Relaxed structures from a DFT study of Si on Rh's site at the coherent twin boundary on (111) in Rh (Fm-3m)

They can include metastable forms and reference structures, such as a clean host or a free molecule. Learned potentials proposed many of the starting structures, and made any amorphous part.

A guest at one site (Rh191Si), relaxed in r2SCAN:
192
Lattice="8.0634 -4.6554 0 0 9.3109 0 0 0 35.1183" pbc="T T T"
Rh 4.031 -2.327 0
Rh 6.72 -2.328 0
Rh 2.688 0.001 0.002
Rh 5.378 -0.001 0.004
Rh 1.345 2.327 0.002
Rh 4.031 2.327 0.002
Rh 6.719 2.328 0
Rh 0 4.655 0
Rh 2.688 4.658 0.004
Rh 5.375 4.655 0
Rh 8.061 4.654 0.004
Rh 1.344 6.984 0
Rh 5.376 -3.104 2.195
Rh 1.344 -0.775 2.195
Rh 4.032 -0.775 2.195
Rh 6.721 -0.777 2.201
Rh 0.001 1.551 2.195
Rh 2.688 1.552 2.203
Rh 5.375 1.551 2.195
Rh 1.345 3.879 2.195
Rh 4.031 3.879 2.195
Rh 6.718 3.878 2.201
Rh 0 6.207 2.195
Rh 2.688 6.21 2.201
Rh 6.721 -3.876 4.394
Rh 5.372 -1.552 4.394
Rh 8.059 -1.549 4.385
Rh 1.345 0.777 4.399
Rh 4.03 0.777 4.399
Rh 6.718 0.779 4.394
Rh 2.688 3.102 4.399
Rh 5.38 3.106 4.385
Rh 1.342 5.428 4.394
Rh 4.034 5.428 4.394
Rh 0.004 7.759 4.394
Rh 2.688 7.754 4.385
Rh 4.028 -2.326 6.583
Rh 6.723 -2.326 6.583
Rh 2.688 0.017 6.607
Rh 5.38 -0.003 6.575
Rh 1.359 2.319 6.607
Rh 4.017 2.319 6.607
Rh 6.717 2.33 6.583
Rh 0 4.652 6.583
Rh 2.688 4.661 6.575
Rh 5.376 4.652 6.583
Rh 8.059 4.653 6.575
Rh 1.347 6.985 6.583
Rh 5.376 -3.104 8.777
Rh 6.722 -0.777 8.777
Rh 1.349 -0.745 8.777
Rh 4.027 -0.745 8.777
Rh 0.029 1.541 8.777
Rh 5.346 1.541 8.777
Si 2.688 1.552 8.777
Rh 1.368 3.86 8.777
Rh 4.008 3.86 8.777
Rh 6.718 3.878 8.777
Rh 0 6.207 8.777
Rh 2.688 6.21 8.777
Rh 2.688 0.017 10.948
Rh 1.359 2.319 10.948
Rh 4.017 2.319 10.948
Rh 4.028 -2.326 10.972
Rh 6.723 -2.326 10.972
Rh 5.38 -0.003 10.98
Rh 6.717 2.33 10.972
Rh 0 4.652 10.972
Rh 2.688 4.661 10.98
Rh 5.376 4.652 10.972
Rh 8.059 4.653 10.98
Rh 1.347 6.985 10.972
Rh 6.721 -3.876 13.161
Rh 5.372 -1.552 13.161
Rh 8.059 -1.549 13.169
Rh 1.345 0.777 13.155
Rh 4.03 0.777 13.155
Rh 6.718 0.779 13.161
Rh 2.688 3.102 13.155
Rh 5.38 3.106 13.169
Rh 1.342 5.428 13.161
Rh 4.034 5.428 13.161
Rh 0.004 7.759 13.161
Rh 2.688 7.754 13.169
Rh 5.376 -3.104 15.36
Rh 1.344 -0.775 15.359
Rh 4.032 -0.775 15.359
Rh 6.721 -0.777 15.354
Rh 0.001 1.551 15.359
Rh 2.688 1.552 15.351
Rh 5.375 1.551 15.359
Rh 1.345 3.879 15.359
Rh 4.031 3.879 15.359
Rh 6.718 3.878 15.354
Rh 0 6.207 15.36
Rh 2.688 6.21 15.354
Rh 4.031 -2.327 17.555
Rh 6.72 -2.328 17.555
Rh 2.688 0.001 17.553
Rh 5.378 -0.001 17.551
Rh 1.345 2.327 17.553
Rh 4.031 2.327 17.553
Rh 6.719 2.328 17.555
Rh 0 4.655 17.555
Rh 2.688 4.658 17.551
Rh 5.375 4.655 17.555
Rh 8.061 4.654 17.551
Rh 1.344 6.984 17.555
Rh 6.719 -3.88 19.749
Rh 2.688 -1.551 19.75
Rh 5.376 -1.552 19.749
Rh 6.72 0.776 19.749
Rh 0 3.103 19.75
Rh 5.375 3.103 19.75
Rh 1.344 5.431 19.749
Rh 4.032 5.431 19.749
Rh 0 7.759 19.749
Rh 1.345 0.776 19.75
Rh 4.031 0.776 19.75
Rh 2.688 3.103 19.75
Rh 5.376 -3.104 21.947
Rh 1.344 -0.776 21.947
Rh 4.032 -0.776 21.947
Rh 6.719 -0.776 21.946
Rh 0 1.552 21.947
Rh 2.688 1.552 21.948
Rh 5.376 1.552 21.947
Rh 1.344 3.88 21.947
Rh 4.032 3.88 21.947
Rh 6.72 3.88 21.946
Rh 0 6.207 21.947
Rh 2.688 6.207 21.946
Rh 4.032 -2.328 24.135
Rh 6.72 -2.328 24.135
Rh -0.001 0 24.136
Rh 2.688 0 24.135
Rh 5.376 0 24.136
Rh 1.344 2.328 24.135
Rh 4.032 2.328 24.135
Rh 6.719 2.328 24.135
Rh 0 4.655 24.135
Rh 2.688 4.656 24.136
Rh 5.376 4.655 24.135
Rh 1.344 6.983 24.135
Rh 6.719 -3.879 26.336
Rh 2.688 -1.552 26.336
Rh 5.375 -1.552 26.336
Rh 1.344 0.776 26.336
Rh 4.031 0.776 26.336
Rh 6.72 0.776 26.336
Rh 0 3.104 26.336
Rh 2.688 3.103 26.336
Rh 5.376 3.104 26.336
Rh 1.343 5.431 26.336
Rh 4.032 5.431 26.336
Rh 0 7.759 26.336
Rh 4.032 -2.328 28.538
Rh 6.72 -2.328 28.538
Rh -0.001 0 28.537
Rh 2.688 0 28.538
Rh 5.376 0 28.537
Rh 1.344 2.328 28.538
Rh 4.032 2.328 28.538
Rh 6.719 2.328 28.538
Rh 0 4.655 28.538
Rh 2.688 4.656 28.537
Rh 5.376 4.655 28.538
Rh 1.344 6.983 28.538
Rh 5.376 -3.104 30.726
Rh 1.344 -0.776 30.726
Rh 4.032 -0.776 30.726
Rh 6.719 -0.776 30.727
Rh 0 1.552 30.726
Rh 2.688 1.552 30.725
Rh 5.376 1.552 30.726
Rh 1.344 3.88 30.726
Rh 4.032 3.88 30.726
Rh 6.72 3.88 30.727
Rh 0 6.207 30.726
Rh 2.688 6.207 30.727
Rh 6.719 -3.88 32.924
Rh 2.688 -1.551 32.923
Rh 5.376 -1.552 32.924
Rh 1.345 0.776 32.923
Rh 4.031 0.776 32.923
Rh 6.72 0.776 32.924
Rh 0 3.103 32.923
Rh 2.688 3.103 32.923
Rh 5.375 3.103 32.923
Rh 1.344 5.431 32.924
Rh 4.032 5.431 32.924
Rh 0 7.759 32.924

A guest at one site (Rh191Si), relaxed in r2SCAN:
192
Lattice="8.0634 -4.6554 0 0 9.3109 0 0 0 35.1183" pbc="T T T"
Rh 4.034 -2.329 0.007
Rh 6.72 -2.327 -0.001
Rh 0 0 0.005
Rh 2.688 -0.001 -0.001
Rh 5.376 0 0
Rh 1.343 2.328 -0.001
Rh 4.029 2.326 0.007
Rh 6.719 2.328 -0.001
Rh 0 4.658 0.007
Rh 2.688 4.655 0
Rh 5.375 4.655 -0.001
Rh 1.345 6.983 -0.001
Rh 5.373 -3.102 2.19
Rh 1.341 -0.774 2.198
Rh 4.028 -0.772 2.198
Rh 6.718 -0.781 2.198
Rh 0 1.549 2.198
Rh 2.691 1.554 2.19
Rh 5.381 1.553 2.198
Rh 1.345 3.875 2.198
Rh 4.035 3.883 2.198
Rh 6.722 3.881 2.198
Rh 0 6.204 2.19
Rh 2.683 6.208 2.198
Rh 6.733 -3.887 4.41
Rh 2.692 -1.554 4.391
Rh 5.373 -1.554 4.396
Rh 1.33 0.768 4.41
Rh 4.031 0.779 4.396
Rh 6.722 0.775 4.396
Rh 0 3.108 4.391
Rh 2.69 3.102 4.396
Rh 5.372 3.101 4.391
Rh 1.341 5.43 4.396
Rh 4.032 5.434 4.396
Rh 0 7.775 4.41
Rh 6.737 -2.358 6.577
Rh 4.032 -2.328 6.58
Si 0 0 6.592
Rh 2.653 0 6.577
Rh 5.376 0 6.58
Rh 1.326 2.297 6.577
Rh 4.031 2.327 6.58
Rh 6.737 2.358 6.577
Rh 0 4.656 6.58
Rh 2.688 4.655 6.58
Rh 5.411 4.656 6.577
Rh 1.326 7.014 6.577
Rh 1.332 -0.769 8.75
Rh 0 1.538 8.75
Rh 6.731 3.886 8.75
Rh 5.37 -3.1 8.778
Rh 4.029 -0.779 8.774
Rh 6.723 -0.777 8.774
Rh 2.694 1.555 8.778
Rh 5.375 1.556 8.774
Rh 1.34 3.878 8.774
Rh 4.035 3.877 8.774
Rh 0 6.2 8.778
Rh 2.689 6.211 8.774
Rh 4.031 -2.327 10.978
Rh 6.719 -2.33 10.973
Rh 0 0 10.962
Rh 2.686 0.001 10.973
Rh 5.376 0 10.973
Rh 1.344 2.326 10.973
Rh 4.033 2.328 10.978
Rh 6.721 2.328 10.973
Rh 0 4.654 10.978
Rh 2.688 4.655 10.973
Rh 5.377 4.657 10.973
Rh 1.342 6.984 10.973
Rh 6.721 -3.88 13.16
Rh 2.687 -1.551 13.162
Rh 5.376 -1.552 13.16
Rh 1.343 0.775 13.16
Rh 4.031 0.775 13.16
Rh 6.719 0.776 13.16
Rh 0 3.102 13.162
Rh 2.687 3.104 13.16
Rh 5.377 3.104 13.162
Rh 1.344 5.432 13.16
Rh 4.032 5.431 13.16
Rh 0 7.76 13.16
Rh 5.376 -3.104 15.358
Rh 1.344 -0.776 15.359
Rh 4.032 -0.776 15.357
Rh 6.72 -0.775 15.357
Rh 0 1.551 15.359
Rh 2.687 1.552 15.358
Rh 5.375 1.552 15.357
Rh 1.344 3.88 15.357
Rh 4.031 3.879 15.357
Rh 6.72 3.88 15.359
Rh 0 6.208 15.358
Rh 2.688 6.207 15.357
Rh 4.032 -2.328 17.554
Rh 6.72 -2.328 17.555
Rh 0 0 17.555
Rh 2.688 0 17.555
Rh 5.376 0 17.553
Rh 1.344 2.328 17.555
Rh 4.031 2.328 17.554
Rh 6.72 2.328 17.555
Rh 0 4.656 17.554
Rh 2.688 4.655 17.553
Rh 5.376 4.655 17.555
Rh 1.344 6.983 17.555
Rh 5.376 -1.552 19.75
Rh 4.032 0.776 19.75
Rh 6.719 0.776 19.75
Rh 2.688 3.104 19.75
Rh 1.344 5.431 19.75
Rh 4.032 5.431 19.75
Rh 6.72 -3.88 19.751
Rh 2.688 -1.552 19.751
Rh 1.344 0.776 19.751
Rh 0 3.103 19.751
Rh 5.376 3.104 19.751
Rh 0 7.759 19.751
Rh 5.376 -3.104 21.948
Rh 1.344 -0.776 21.948
Rh 4.032 -0.776 21.947
Rh 6.72 -0.776 21.947
Rh 0 1.552 21.948
Rh 2.688 1.552 21.948
Rh 5.376 1.552 21.947
Rh 1.344 3.88 21.947
Rh 4.032 3.879 21.947
Rh 6.719 3.879 21.948
Rh 0 6.207 21.948
Rh 2.688 6.207 21.947
Rh 4.032 -2.328 24.136
Rh 6.719 -2.328 24.136
Rh 0 0 24.136
Rh 2.688 0 24.136
Rh 5.376 0 24.136
Rh 1.344 2.328 24.136
Rh 4.032 2.328 24.136
Rh 6.72 2.328 24.136
Rh 0 4.656 24.136
Rh 2.688 4.655 24.136
Rh 5.376 4.656 24.136
Rh 1.344 6.983 24.136
Rh 6.719 -3.879 26.337
Rh 2.688 -1.552 26.337
Rh 5.376 -1.552 26.337
Rh 1.344 0.776 26.337
Rh 4.032 0.776 26.337
Rh 6.719 0.776 26.337
Rh 0 3.104 26.337
Rh 2.688 3.104 26.337
Rh 5.376 3.104 26.337
Rh 1.344 5.431 26.337
Rh 4.032 5.431 26.337
Rh 0 7.759 26.337
Rh 4.031 -2.327 28.54
Rh 6.719 -2.327 28.538
Rh 0 0 28.538
Rh 2.688 0 28.538
Rh 5.376 0 28.539
Rh 1.344 2.328 28.538
Rh 4.032 2.328 28.54
Rh 6.72 2.327 28.538
Rh 0 4.655 28.54
Rh 2.688 4.655 28.539
Rh 5.375 4.656 28.538
Rh 1.344 6.983 28.538
Rh 5.376 -3.104 30.727
Rh 1.344 -0.776 30.725
Rh 4.032 -0.776 30.728
Rh 6.72 -0.776 30.728
Rh 0 1.551 30.725
Rh 2.687 1.551 30.727
Rh 5.376 1.552 30.728
Rh 1.344 3.879 30.728
Rh 4.032 3.879 30.728
Rh 6.72 3.88 30.725
Rh 0 6.208 30.727
Rh 2.688 6.207 30.728
Rh 6.72 -3.88 32.924
Rh 2.689 -1.553 32.926
Rh 5.375 -1.552 32.923
Rh 1.343 0.776 32.924
Rh 4.032 0.776 32.923
Rh 6.72 0.776 32.923
Rh 0 3.105 32.926
Rh 2.688 3.103 32.923
Rh 5.374 3.103 32.926
Rh 1.343 5.431 32.923
Rh 4.032 5.432 32.923
Rh 0 7.76 32.924

A guest at one site (Rh191Si), relaxed in r2SCAN:
192
Lattice="8.0634 -4.6554 0 0 9.3109 0 0 0 35.1183" pbc="T T T"
Rh 0.002 0.001 0.002
Rh 2.685 0.001 0.002
Rh 5.372 0.004 0.002
Rh 8.062 -0.005 0.002
Rh 1.344 2.325 0.002
Rh 6.724 2.329 0.002
Rh 2.689 4.651 0.002
Rh 5.379 4.659 0.002
Rh 4.027 6.984 0.002
Rh 5.376 -3.099 2.198
Rh 1.344 -0.76 2.214
Rh 4.035 -0.778 2.194
Rh 6.716 -0.778 2.198
Rh 0.014 1.544 2.214
Rh 2.674 1.544 2.214
Rh 5.375 1.556 2.198
Rh 1.344 3.883 2.194
Rh 4.035 3.877 2.198
Rh 6.717 3.878 2.194
Rh 0.004 6.206 2.198
Rh 2.684 6.206 2.198
Rh 6.752 -3.879 4.389
Rh 5.375 -1.552 4.389
Rh 2.671 -1.523 4.389
Si 1.344 0.776 4.387
Rh 3.999 0.776 4.389
Rh 6.72 0.776 4.389
Rh 0.016 3.075 4.389
Rh 2.672 3.075 4.389
Rh 5.376 3.104 4.389
Rh 1.344 5.431 4.389
Rh 4.032 5.431 4.389
Rh 0.017 7.787 4.389
Rh 4.034 -2.324 6.571
Rh 6.716 -2.326 6.575
Rh 0.018 0.01 6.554
Rh 2.67 0.01 6.554
Rh 5.374 -0.004 6.571
Rh 1.344 2.307 6.554
Rh 4.035 2.33 6.575
Rh 6.717 2.331 6.571
Rh 0.004 4.656 6.571
Rh 2.684 4.656 6.571
Rh 5.377 4.651 6.571
Rh 1.344 6.979 6.575
Rh 1.344 -0.775 8.773
Rh 4.031 -0.775 8.782
Rh 6.722 -0.776 8.773
Rh 5.374 1.55 8.773
Rh 0.001 1.551 8.773
Rh 2.687 1.551 8.773
Rh 8.062 1.555 8.773
Rh 1.344 3.878 8.782
Rh 4.029 3.879 8.773
Rh 6.721 3.88 8.782
Rh 2.689 6.21 8.773
Rh 5.378 6.205 8.773
Rh 4.033 -2.327 10.974
Rh 6.719 -2.328 10.976
Rh 0 0 10.974
Rh 2.687 0 10.974
Rh 5.376 -0.001 10.974
Rh 1.344 2.327 10.974
Rh 4.032 2.328 10.976
Rh 6.718 2.328 10.974
Rh 0.001 4.656 10.974
Rh 2.687 4.656 10.974
Rh 5.376 4.654 10.974
Rh 1.344 6.983 10.976
Rh 6.72 -3.879 13.163
Rh 2.687 -1.552 13.163
Rh 5.375 -1.552 13.163
Rh 1.344 0.776 13.162
Rh 4.031 0.776 13.163
Rh 6.72 0.776 13.159
Rh 0 3.103 13.163
Rh 2.688 3.103 13.163
Rh 5.376 3.104 13.163
Rh 1.344 5.431 13.163
Rh 4.032 5.431 13.159
Rh 0 7.759 13.163
Rh 5.376 -3.104 15.36
Rh 1.344 -0.776 15.36
Rh 4.033 -0.776 15.36
Rh 6.72 -0.776 15.36
Rh 0 1.552 15.36
Rh 2.688 1.552 15.36
Rh 5.375 1.552 15.36
Rh 1.344 3.88 15.36
Rh 4.031 3.879 15.36
Rh 6.719 3.879 15.36
Rh 0 6.208 15.36
Rh 2.688 6.208 15.36
Rh 4.032 -2.328 17.555
Rh 6.72 -2.328 17.556
Rh 0 0 17.556
Rh 2.688 0 17.556
Rh 5.376 0 17.555
Rh 1.344 2.328 17.556
Rh 4.032 2.328 17.556
Rh 6.719 2.328 17.555
Rh 0 4.656 17.555
Rh 2.688 4.656 17.555
Rh 5.375 4.655 17.555
Rh 1.344 6.983 17.556
Rh 6.719 -3.88 19.752
Rh 2.688 -1.552 19.752
Rh 5.375 -1.552 19.752
Rh 1.344 0.776 19.753
Rh 4.032 0.776 19.752
Rh 6.72 0.776 19.751
Rh 0 3.104 19.752
Rh 2.688 3.104 19.752
Rh 5.376 3.104 19.752
Rh 1.344 5.431 19.752
Rh 4.032 5.431 19.751
Rh 0 7.759 19.752
Rh 5.376 -3.104 21.949
Rh 1.344 -0.776 21.949
Rh 4.032 -0.776 21.949
Rh 6.72 -0.776 21.949
Rh 0 1.552 21.949
Rh 2.688 1.552 21.949
Rh 5.376 1.552 21.949
Rh 1.344 3.88 21.949
Rh 4.032 3.879 21.949
Rh 6.719 3.879 21.949
Rh 0 6.207 21.949
Rh 2.688 6.207 21.949
Rh 4.032 -2.328 24.137
Rh 6.719 -2.328 24.136
Rh 0 0 24.136
Rh 2.688 0 24.136
Rh 5.376 0 24.137
Rh 1.344 2.328 24.136
Rh 4.032 2.328 24.136
Rh 6.719 2.328 24.137
Rh 0 4.656 24.137
Rh 2.688 4.656 24.137
Rh 5.375 4.655 24.137
Rh 1.344 6.983 24.136
Rh 6.719 -3.879 26.337
Rh 2.688 -1.552 26.337
Rh 5.375 -1.552 26.339
Rh 1.344 0.776 26.336
Rh 4.032 0.776 26.337
Rh 6.72 0.776 26.338
Rh 0 3.104 26.337
Rh 2.688 3.104 26.337
Rh 5.376 3.104 26.339
Rh 1.344 5.431 26.339
Rh 4.032 5.431 26.338
Rh 0 7.759 26.337
Rh 4.032 -2.328 28.54
Rh 6.72 -2.328 28.539
Rh 0 0 28.537
Rh 2.687 0 28.537
Rh 5.376 0 28.54
Rh 1.344 2.327 28.537
Rh 4.031 2.327 28.539
Rh 6.719 2.328 28.54
Rh 0 4.655 28.54
Rh 2.688 4.655 28.54
Rh 5.376 4.655 28.54
Rh 1.344 6.984 28.539
Rh 5.376 -3.103 30.726
Rh 1.344 -0.775 30.727
Rh 4.033 -0.777 30.729
Rh 6.719 -0.776 30.726
Rh 0.001 1.551 30.727
Rh 2.687 1.551 30.727
Rh 5.375 1.552 30.726
Rh 1.344 3.881 30.729
Rh 4.032 3.879 30.726
Rh 6.718 3.879 30.729
Rh 0.001 6.207 30.726
Rh 2.687 6.207 30.726
Rh 6.719 -3.88 32.921
Rh 2.688 -1.552 32.921
Rh 5.377 -1.553 32.928
Rh 1.344 0.776 32.927
Rh 4.032 0.775 32.921
Rh 6.72 0.776 32.923
Rh 0 3.104 32.921
Rh 2.687 3.104 32.921
Rh 5.374 3.103 32.928
Rh 1.344 5.433 32.928
Rh 4.032 5.431 32.923
Rh -0.001 7.759 32.921
Rh 6.717 -2.326 35.112
Rh 4.034 2.329 35.112
Rh 1.344 6.98 35.112

A guest at one site (Rh191Si), relaxed in r2SCAN:
192
Lattice="8.0634 -4.6554 0 0 9.3109 0 0 0 35.1183" pbc="T T T"
Rh 6.72 -2.324 0.003
Rh 2.688 0.016 0.018
Rh 5.378 -0.002 -0.001
Rh 8.06 -0.002 0.003
Rh 1.358 2.32 0.018
Rh 4.018 2.32 0.018
Rh 6.719 2.332 0.003
Rh 2.688 4.659 -0.001
Rh 5.379 4.653 0.003
Rh 8.061 4.654 -0.001
Rh 1.348 6.982 0.003
Rh 4.028 6.982 0.003
Rh 5.376 -3.104 2.193
Rh 6.719 -0.776 2.193
Rh 1.361 -0.747 2.193
Rh 4.015 -0.747 2.193
Rh 0.034 1.552 2.193
Si 2.688 1.552 2.189
Rh 5.342 1.552 2.193
Rh 1.361 3.85 2.193
Rh 4.015 3.85 2.193
Rh 6.72 3.88 2.193
Rh 0 6.207 2.193
Rh 2.688 6.207 2.193
Rh 8.06 -1.55 4.388
Rh 5.378 -1.549 4.384
Rh 1.357 0.784 4.368
Rh 4.018 0.784 4.368
Rh 6.719 0.772 4.384
Rh 2.688 3.088 4.368
Rh 5.379 3.105 4.388
Rh 8.061 3.106 4.384
Rh 1.347 5.433 4.384
Rh 4.028 5.433 4.384
Rh 6.72 5.428 4.384
Rh 2.688 7.756 4.388
Rh 4.033 -2.323 6.573
Rh 6.723 -2.332 6.573
Rh 2.688 0.004 6.572
Rh 5.379 -0.002 6.58
Rh 1.347 2.326 6.572
Rh 4.028 2.326 6.572
Rh 6.716 2.324 6.573
Rh 0.005 4.654 6.573
Rh 2.688 4.659 6.58
Rh 5.37 4.654 6.573
Rh 8.06 4.654 6.58
Rh 1.342 6.988 6.573
Rh 5.376 -3.104 8.776
Rh 1.345 -0.776 8.777
Rh 4.031 -0.776 8.777
Rh 6.715 -0.773 8.769
Rh 0 1.553 8.777
Rh 2.688 1.552 8.771
Rh 5.376 1.553 8.777
Rh 1.343 3.879 8.777
Rh 4.032 3.879 8.777
Rh 6.724 3.882 8.769
Rh 0 6.207 8.776
Rh 2.688 6.202 8.769
Rh 6.719 -2.326 10.975
Rh 0 0 10.975
Rh 2.688 0 10.975
Rh 5.375 0 10.975
Rh 8.062 0 10.975
Rh 1.344 2.328 10.975
Rh 4.032 2.328 10.975
Rh 6.72 2.329 10.975
Rh 2.688 4.655 10.975
Rh 5.377 4.655 10.975
Rh 1.345 6.982 10.975
Rh 4.031 6.982 10.975
Rh 6.72 -3.879 13.164
Rh 2.688 -1.552 13.163
Rh 5.376 -1.552 13.164
Rh 1.344 0.776 13.164
Rh 4.032 0.776 13.164
Rh 6.72 0.776 13.164
Rh 0 3.104 13.163
Rh 2.688 3.104 13.164
Rh 5.376 3.104 13.163
Rh 1.344 5.431 13.164
Rh 4.032 5.431 13.164
Rh 0 7.759 13.164
Rh 5.376 -3.104 15.361
Rh 1.344 -0.776 15.36
Rh 4.032 -0.776 15.36
Rh 6.719 -0.776 15.359
Rh 0 1.552 15.36
Rh 2.688 1.552 15.36
Rh 5.376 1.552 15.36
Rh 1.344 3.879 15.36
Rh 4.032 3.879 15.36
Rh 6.72 3.88 15.359
Rh 0 6.207 15.361
Rh 2.688 6.207 15.359
Rh 4.032 -2.328 17.556
Rh 6.72 -2.328 17.556
Rh 0 0 17.556
Rh 2.688 0 17.556
Rh 5.376 0 17.556
Rh 1.344 2.328 17.556
Rh 4.032 2.328 17.556
Rh 6.719 2.328 17.556
Rh 0 4.655 17.556
Rh 2.688 4.656 17.556
Rh 5.376 4.655 17.556
Rh 1.344 6.983 17.556
Rh 6.72 -3.88 19.752
Rh 2.688 -1.552 19.752
Rh 5.376 -1.552 19.752
Rh 1.344 0.776 19.752
Rh 4.032 0.776 19.752
Rh 6.719 0.776 19.752
Rh 0 3.104 19.752
Rh 2.688 3.104 19.752
Rh 5.375 3.104 19.752
Rh 1.344 5.431 19.752
Rh 4.032 5.431 19.752
Rh 0 7.759 19.752
Rh 5.376 -3.104 21.95
Rh 1.344 -0.776 21.95
Rh 4.032 -0.776 21.95
Rh 6.719 -0.776 21.95
Rh 0 1.552 21.95
Rh 2.688 1.552 21.949
Rh 5.376 1.552 21.95
Rh 1.344 3.88 21.95
Rh 4.032 3.88 21.95
Rh 6.72 3.88 21.95
Rh 0 6.207 21.95
Rh 2.688 6.207 21.95
Rh 4.032 -2.327 24.138
Rh 6.72 -2.328 24.138
Rh 0 0 24.138
Rh 2.688 0 24.137
Rh 5.376 0 24.138
Rh 1.344 2.328 24.137
Rh 4.032 2.328 24.137
Rh 6.719 2.328 24.138
Rh 0 4.655 24.138
Rh 2.688 4.655 24.138
Rh 5.375 4.655 24.138
Rh 1.344 6.983 24.138
Rh 6.72 -3.879 26.339
Rh 2.688 -1.551 26.339
Rh 5.375 -1.552 26.339
Rh 1.344 0.776 26.337
Rh 4.031 0.776 26.337
Rh 6.72 0.776 26.339
Rh 0.001 3.103 26.339
Rh 2.688 3.103 26.337
Rh 5.375 3.103 26.339
Rh 1.344 5.431 26.339
Rh 4.032 5.431 26.339
Rh 0 7.759 26.339
Rh 4.031 -2.328 28.539
Rh 6.72 -2.327 28.539
Rh 2.688 0.001 28.54
Rh 5.378 -0.001 28.542
Rh 1.345 2.327 28.54
Rh 4.031 2.327 28.54
Rh 6.719 2.328 28.539
Rh 0 4.655 28.539
Rh 2.688 4.658 28.542
Rh 5.376 4.655 28.539
Rh 8.061 4.654 28.542
Rh 1.344 6.983 28.539
Rh 5.376 -3.104 30.726
Rh 1.343 -0.776 30.725
Rh 4.032 -0.776 30.725
Rh 6.722 -0.777 30.732
Rh 0 1.551 30.725
Rh 2.688 1.552 30.731
Rh 5.376 1.551 30.725
Rh 1.344 3.88 30.725
Rh 4.031 3.88 30.725
Rh 6.717 3.878 30.732
Rh 0 6.207 30.726
Rh 2.688 6.21 30.732
Rh 6.723 -3.875 32.925
Rh 5.37 -1.551 32.925
Rh 8.061 -1.55 32.917
Rh 1.347 0.777 32.925
Rh 4.029 0.777 32.925
Rh 6.716 0.78 32.925
Rh 2.688 3.101 32.925
Rh 5.379 3.105 32.917
Rh 1.342 5.426 32.925
Rh 4.033 5.426 32.925
Rh 0.005 7.76 32.925
Rh 2.688 7.756 32.917
